Relaxed point defects in MgWO4 (P2/c)

Each is one defect in a periodic cell, named by the atoms that it adds and removes. Nearby atoms may have rearranged, and its site needn't be the most stable one. Unless it was free, the lattice is the bulk crystal's, which may come from another functional.

Na in place of one Mg atom (Mg15NaO64W16, charge +1), loosely relaxed in r2SCAN:
96
Lattice="9.3697 -5.6867 0.035 -9.3697 -5.6867 -0.035 0.1231 -5.6867 -9.8446" pbc="T T T"
O 1.551 -14.72 -9.588
O -3.272 -14.803 -9.531
O 1.425 -9.199 -9.503
O -3.213 -9.124 -9.533
O 1.285 -12.064 -9.354
O -3.489 -12.038 -9.362
O 6.063 -12.069 -9.329
O 0.722 -6.671 -9.037
W -2.251 -7.688 -8.756
Na 0.107 -15.896 -8.615
W -2.3 -13.159 -8.602
W 2.516 -13.158 -8.628
Mg 0.109 -10.487 -8.615
Mg -4.61 -10.416 -8.631
Mg 4.827 -10.416 -8.599
W 2.467 -7.689 -8.473
O -0.504 -6.672 -8.193
O -5.847 -12.068 -7.901
O -1.069 -12.064 -7.876
O 3.705 -12.038 -7.869
O -1.209 -9.2 -7.728
O -5.883 -9.117 -7.735
O 3.429 -9.124 -7.697
O -1.336 -14.721 -7.642
O 1.453 -13.609 -7.083
O -3.112 -7.787 -7.096
O 6.006 -7.862 -7.037
O 1.231 -10.719 -6.875
O 5.901 -10.656 -6.888
O -3.467 -10.594 -6.919
O 1.383 -8.01 -6.942
O 1.304 -5.051 -6.771
Mg 0.076 -12.401 -6.162
W -6.936 -9.543 -6.18
Mg -4.583 -6.629 -6.17
W -2.215 -9.562 -6.143
W 7.088 -9.549 -6.116
Mg 0.121 -6.653 -6.127
Mg 4.718 -6.599 -6.115
W 2.34 -9.602 -6.037
O -1.072 -5.019 -5.478
O -1.065 -10.704 -5.401
O 3.624 -10.672 -5.396
O -5.709 -10.628 -5.42
O -1.237 -7.919 -5.262
O -5.928 -7.875 -5.236
O 3.404 -7.93 -5.219
O 8.079 -7.916 -5.216
O -7.977 -9.12 -4.633
O -3.284 -9.106 -4.638
O 6.047 -9.114 -4.563
O 1.369 -9.213 -4.528
O -3.472 -6.351 -4.458
O 1.175 -12.067 -4.422
O 1.207 -6.415 -4.41
O 5.862 -6.328 -4.42
Mg 0.088 -4.757 -3.753
Mg 4.731 -10.401 -3.675
Mg -4.638 -10.318 -3.71
W -6.981 -7.479 -3.717
W -2.294 -7.479 -3.704
W 7.02 -7.472 -3.701
Mg 0.005 -10.444 -3.634
W 2.443 -7.471 -3.649
O -1.114 -12.102 -2.976
O -5.804 -6.352 -2.963
O -1.082 -6.38 -2.964
O 3.601 -6.328 -2.93
O -1.276 -3.527 -2.858
O -5.993 -9.106 -2.783
O -1.3 -9.12 -2.787
O 3.415 -9.114 -2.787
O -3.347 -7.875 -2.184
O 1.384 -7.916 -2.134
O 6.059 -7.93 -2.13
O 1.331 -2.231 -2.123
O -3.531 -4.985 -1.988
O 1.158 -5.017 -1.984
O 5.801 -4.941 -1.965
O 1.165 -10.705 -1.907
Mg -4.693 -6.629 -1.25
W -2.246 -3.915 -1.35
Mg -0.028 -0.966 -1.258
W -2.341 -9.544 -1.24
W 2.374 -9.549 -1.234
Mg 0.017 -6.714 -1.224
Mg 4.744 -6.599 -1.235
W 2.308 -3.877 -1.242
O -1.212 -10.738 -0.614
O -5.809 -4.97 -0.497
O -1.138 -5.031 -0.51
O 3.56 -4.907 -0.466
O -1.29 -2.323 -0.442
O -1.36 -7.922 -0.302
O 3.457 -7.862 -0.312
O -6.164 -7.788 -0.324

Na in place of one Mg atom (Mg39NaO160W40, charge -1), relaxed in r2SCAN:
240
Lattice="-14.116 0 4.8698 -4.5002 0 -14.7844 -9.3081 -11.3733 -4.9573" pbc="T T T"
Na -13.825 -10.385 -18.509
O -15.23 -9.06 -17.536
O -12.498 -7.933 -16.972
O -17.406 -10.677 -16.793
O -12.63 -10.759 -16.662
Mg -13.851 -6.68 -16.064
W -16.209 -9.56 -16.046
W -11.492 -9.572 -16.041
O -24.357 -10.677 -15.36
O -19.685 -10.678 -15.33
O -15.006 -10.666 -15.302
O -10.313 -4.988 -15.296
O -19.881 -7.92 -15.162
O -15.203 -7.909 -15.125
O -10.492 -7.9 -15.114
O -21.91 -9.146 -14.529
O -17.243 -9.125 -14.49
O -12.53 -9.133 -14.489
O -7.872 -3.483 -14.485
O -17.431 -6.37 -14.333
O -12.742 -6.382 -14.331
Mg -23.261 -10.408 -13.632
Mg -18.567 -10.403 -13.607
Mg -13.88 -10.393 -13.595
W -20.912 -7.496 -13.617
W -16.239 -7.488 -13.591
W -11.541 -7.492 -13.586
Mg -13.886 -4.726 -13.593
Mg -9.204 -4.729 -13.564
W -11.544 -1.81 -13.579
W -6.877 -1.831 -13.562
O -19.712 -6.389 -12.87
O -15.031 -6.387 -12.847
O -10.348 -6.381 -12.827
O -5.707 -0.787 -12.757
O -10.349 -0.702 -12.831
O -24.591 -9.152 -12.736
O -19.903 -9.143 -12.701
O -15.226 -9.142 -12.674
O -10.535 -9.14 -12.66
O -15.222 -3.463 -12.69
O -10.544 -3.46 -12.667
O -21.943 -7.921 -12.072
O -17.262 -7.92 -12.038
O -12.574 -7.921 -12.036
O -7.92 -2.271 -12.016
O -12.577 -2.235 -12.034
O -22.13 -10.678 -11.91
O -17.457 -10.681 -11.881
O -12.77 -10.677 -11.866
O -22.138 -4.994 -11.906
O -17.453 -4.995 -11.884
O -12.771 -4.992 -11.866
O -8.094 -5.016 -11.838
W -20.937 -9.571 -11.159
Mg -23.282 -6.655 -11.168
W -20.94 -3.886 -11.154
W -16.259 -9.57 -11.137
W -11.573 -9.565 -11.119
Mg -18.599 -6.658 -11.146
Mg -13.912 -6.671 -11.129
Mg -9.235 -6.671 -11.109
W -16.246 -3.893 -11.136
W -11.573 -3.883 -11.119
W -6.901 -3.893 -11.103
Mg -13.922 -0.977 -11.127
Mg -9.225 -0.977 -11.112
Mg -4.541 -0.969 -11.097
O -24.38 -10.651 -10.415
O -19.741 -10.681 -10.411
O -15.062 -10.681 -10.391
O -19.743 -5.001 -10.413
O -15.053 -5.016 -10.401
O -10.376 -4.992 -10.373
O -19.937 -7.921 -10.242
O -15.255 -7.926 -10.214
O -10.574 -7.921 -10.203
O -19.951 -2.251 -10.238
O -15.228 -2.271 -10.223
O -10.57 -2.234 -10.205
O -5.89 -2.239 -10.187
O -21.967 -9.147 -9.612
O -17.292 -9.149 -9.587
O -12.612 -9.14 -9.579
O -17.273 -3.495 -9.588
O -12.603 -3.46 -9.572
O -7.925 -3.463 -9.548
O -17.441 -0.787 -9.481
O -22.169 -6.389 -9.441
O -17.489 -6.393 -9.419
O -12.799 -6.381 -9.411
O -8.117 -6.387 -9.392
O -12.798 -0.702 -9.408
O -8.118 -0.699 -9.385
O -3.439 -0.709 -9.347
Mg -23.31 -10.398 -8.696
Mg -18.631 -10.407 -8.684
Mg -13.953 -10.398 -8.672
W -20.973 -7.5 -8.697
W -16.29 -7.5 -8.672
W -11.606 -7.492 -8.652
Mg -18.632 -4.726 -8.684
Mg -13.943 -4.729 -8.674
W -16.27 -1.831 -8.676
W -11.603 -1.81 -8.659
Mg -9.261 -4.726 -8.646
W -6.917 -1.811 -8.646
O -19.774 -6.393 -7.949
O -15.094 -6.389 -7.928
O -10.406 -6.382 -7.908
O -15.077 -0.704 -7.937
O -10.403 -0.701 -7.915
O -5.723 -0.701 -7.896
O -19.971 -9.148 -7.781
O -15.296 -9.146 -7.757
O -19.99 -3.495 -7.78
O -15.275 -3.483 -7.753
O -10.617 -9.133 -7.749
O -10.601 -3.458 -7.742
O -5.917 -3.456 -7.724
O -22.008 -7.926 -7.155
O -17.326 -7.921 -7.126
O -12.655 -7.9 -7.125
O -7.945 -7.909 -7.114
O -17.312 -2.251 -7.131
O -12.634 -2.23 -7.112
O -7.951 -2.235 -7.095
O -22.2 -10.681 -6.978
O -17.522 -10.681 -6.958
O -12.883 -10.651 -6.954
O -17.52 -5.001 -6.955
O -12.834 -4.988 -6.942
O -8.147 -4.997 -6.92
W -21.004 -9.57 -6.232
W -16.325 -9.571 -6.21
W -11.654 -9.572 -6.197
Mg -18.664 -6.659 -6.223
Mg -13.982 -6.655 -6.201
Mg -9.296 -6.68 -6.175
W -16.323 -3.886 -6.215
W -11.634 -3.882 -6.197
W -6.953 -3.881 -6.18
Mg -13.98 -0.962 -6.205
Mg -9.29 -0.975 -6.191
Mg -4.606 -0.971 -6.175
O -10.517 -10.759 -5.576
O -24.492 -10.677 -5.503
O -19.806 -10.681 -5.488
O -15.132 -10.678 -5.459
O -19.81 -4.995 -5.485
O -15.125 -4.994 -5.463
O -10.438 -4.994 -5.453
O -5.747 -4.981 -5.436
O -20.002 -7.92 -5.331
O -15.32 -7.921 -5.297
O -10.65 -7.933 -5.267
O -15.317 -2.23 -5.299
O -10.629 -2.234 -5.282
O -5.949 -2.229 -5.263
O -22.037 -9.142 -4.694
O -17.36 -9.143 -4.668
O -7.917 -9.062 -4.702
O -17.35 -3.46 -4.665
O -12.665 -3.457 -4.651
O -12.671 -9.152 -4.633
O -7.985 -3.457 -4.633
O -17.551 -6.389 -4.499
O -12.881 -6.381 -4.478
O -8.167 -6.373 -4.459
O -12.857 -0.699 -4.482
O -8.182 -0.7 -4.464
O -3.498 -0.699 -4.448
Mg -23.383 -10.393 -3.774
Mg -18.697 -10.403 -3.762
W -21.024 -7.488 -3.778
W -16.351 -7.496 -3.752
Mg -18.694 -4.712 -3.767
W -16.345 -1.81 -3.752
Mg -14.002 -10.408 -3.737
W -11.69 -7.494 -3.715
W -6.958 -7.495 -3.739
Mg -14.007 -4.72 -3.747
Mg -9.323 -4.725 -3.727
Mg -4.64 -4.72 -3.707
W -11.663 -1.809 -3.736
W -6.983 -1.809 -3.719
O -19.832 -6.37 -3.036
O -15.163 -6.38 -3.005
O -10.48 -6.373 -2.996
O -5.766 -6.381 -2.976
O -15.149 -0.699 -3.007
O -10.464 -0.7 -2.991
O -5.79 -0.698 -2.973
O -20.02 -9.125 -2.878
O -15.353 -9.146 -2.84
O -15.344 -3.459 -2.836
O -10.662 -3.457 -2.821
O -5.981 -3.457 -2.803
O -17.383 -7.92 -2.207
O -12.751 -7.89 -2.177
O -17.38 -2.237 -2.203
O -12.697 -2.229 -2.191
O -8.017 -2.234 -2.172
O -3.33 -2.23 -2.154
O -22.257 -10.666 -2.067
O -17.578 -10.679 -2.039
O -17.578 -4.99 -2.042
O -12.899 -4.981 -2.018
O -8.209 -4.994 -2.001
W -21.054 -9.561 -1.322
W -16.381 -9.57 -1.292
Mg -18.712 -6.644 -1.311
Mg -14.051 -6.644 -1.273
W -16.381 -3.879 -1.292
W -11.693 -3.88 -1.274
W -7.013 -3.882 -1.257
Mg -14.041 -0.971 -1.279
Mg -9.356 -0.976 -1.264
Mg -4.666 -0.962 -1.249
O -15.185 -4.989 -0.542
O -10.499 -4.996 -0.534
O -20.012 -7.891 -0.408
O -15.383 -2.237 -0.382
O -10.695 -2.235 -0.359
O -6.013 -2.23 -0.343
O -17.418 -3.459 0.252
O -12.729 -3.456 0.27
O -8.046 -3.459 0.288
O -17.6 -6.38 0.421
O -12.924 -0.702 0.442
O -8.243 -0.701 0.46
O -3.57 -0.705 0.483
Mg -14.069 -4.712 1.183
W -16.418 -1.81 1.168
W -11.73 -1.811 1.192
O -15.208 -0.709 1.893
O -10.529 -0.699 1.931
O -15.413 -3.46 2.081
O -12.757 -2.239 2.733
Mg -14.106 -0.969 3.643

One interstitial Na atom (Mg16NaO64W16, charge +1), loosely relaxed in r2SCAN:
97
Lattice="9.3697 -5.6867 0.035 -9.3697 -5.6867 -0.035 0.1231 -5.6867 -9.8446" pbc="T T T"
O 1.409 -14.847 -9.528
O -3.25 -9.161 -9.54
O 1.428 -9.177 -9.539
O 6.14 -9.18 -9.498
O -3.457 -12.094 -9.371
O 1.237 -12.103 -9.345
O 5.938 -12.065 -9.345
O 1.246 -6.43 -9.33
W -2.252 -7.512 -8.654
Mg 0.105 -16.127 -8.605
W -2.268 -13.214 -8.638
W 2.449 -13.199 -8.597
Mg -4.585 -10.393 -8.64
Mg 0.089 -10.442 -8.646
Mg 4.784 -10.414 -8.609
W 2.467 -7.528 -8.612
O -5.714 -12.094 -7.914
O -1.05 -12.114 -7.918
O 3.63 -12.065 -7.873
O -1.04 -6.417 -7.906
O -1.232 -14.86 -7.71
O -5.923 -9.16 -7.746
O -1.214 -9.161 -7.723
O 3.427 -9.182 -7.718
O 1.422 -13.659 -7.066
O -3.265 -7.917 -7.098
O 6.098 -7.949 -7.055
O 1.43 -7.953 -7.044
O 1.191 -10.743 -6.92
O 5.9 -10.7 -6.892
O -3.488 -10.648 -6.924
O 1.233 -5.042 -6.903
Mg 0.044 -12.438 -6.194
W -6.936 -9.621 -6.185
W -2.236 -9.572 -6.212
W 2.366 -9.623 -6.201
Mg -4.658 -6.676 -6.23
Mg 0.079 -6.646 -6.226
Mg 4.833 -6.624 -6.182
W 7.108 -9.611 -6.137
O -1.14 -10.767 -5.541
O -5.742 -10.747 -5.443
O 3.581 -10.686 -5.421
O -1.069 -5.049 -5.426
O -5.901 -8.01 -5.27
O 3.533 -7.924 -5.251
O -1.264 -7.954 -5.206
O 8.087 -7.98 -5.212
O 1.234 -12.28 -4.557
O 6.047 -9.199 -4.6
O -3.32 -9.115 -4.605
O 1.415 -9.148 -4.642
O 1.409 -3.573 -4.61
O -3.6 -6.34 -4.505
O 1.218 -6.56 -4.399
O 5.888 -6.393 -4.411
Na 0.05 -10.723 -3.702
Mg -4.611 -10.419 -3.716
Mg 4.685 -10.417 -3.69
Mg 0.035 -8.099 -3.708
W -6.954 -7.58 -3.731
W 7.03 -7.574 -3.673
W -2.58 -7.528 -3.698
W 2.65 -7.531 -3.708
Mg 0.035 -4.773 -3.701
O -1.146 -6.557 -3.01
O -5.818 -6.396 -2.992
O 3.67 -6.342 -2.9
O -1.166 -12.268 -2.843
O -5.976 -9.203 -2.806
O -1.343 -9.146 -2.765
O 3.391 -9.119 -2.8
O -1.336 -3.567 -2.797
O 1.335 -7.961 -2.203
O -3.459 -7.922 -2.152
O 1.356 -2.3 -2.156
O 5.974 -8.009 -2.135
O -3.555 -5.061 -1.998
O 1.142 -5.056 -1.978
O 1.218 -10.779 -1.854
O 5.861 -4.998 -1.948
W -2.363 -3.933 -1.256
W -2.292 -9.621 -1.206
W 2.31 -9.575 -1.192
Mg -0.005 -6.65 -1.181
Mg 4.73 -6.674 -1.176
Mg -4.758 -6.624 -1.221
W 2.331 -3.927 -1.232
Mg 0.029 -1.065 -1.21
O -1.117 -10.741 -0.484
O -5.805 -4.959 -0.512
O -1.16 -5.041 -0.505
O 3.544 -5.014 -0.479
O -1.354 -7.951 -0.361
O 3.337 -7.916 -0.309
O -1.347 -2.286 -0.339
O 3.346 -2.263 -0.315
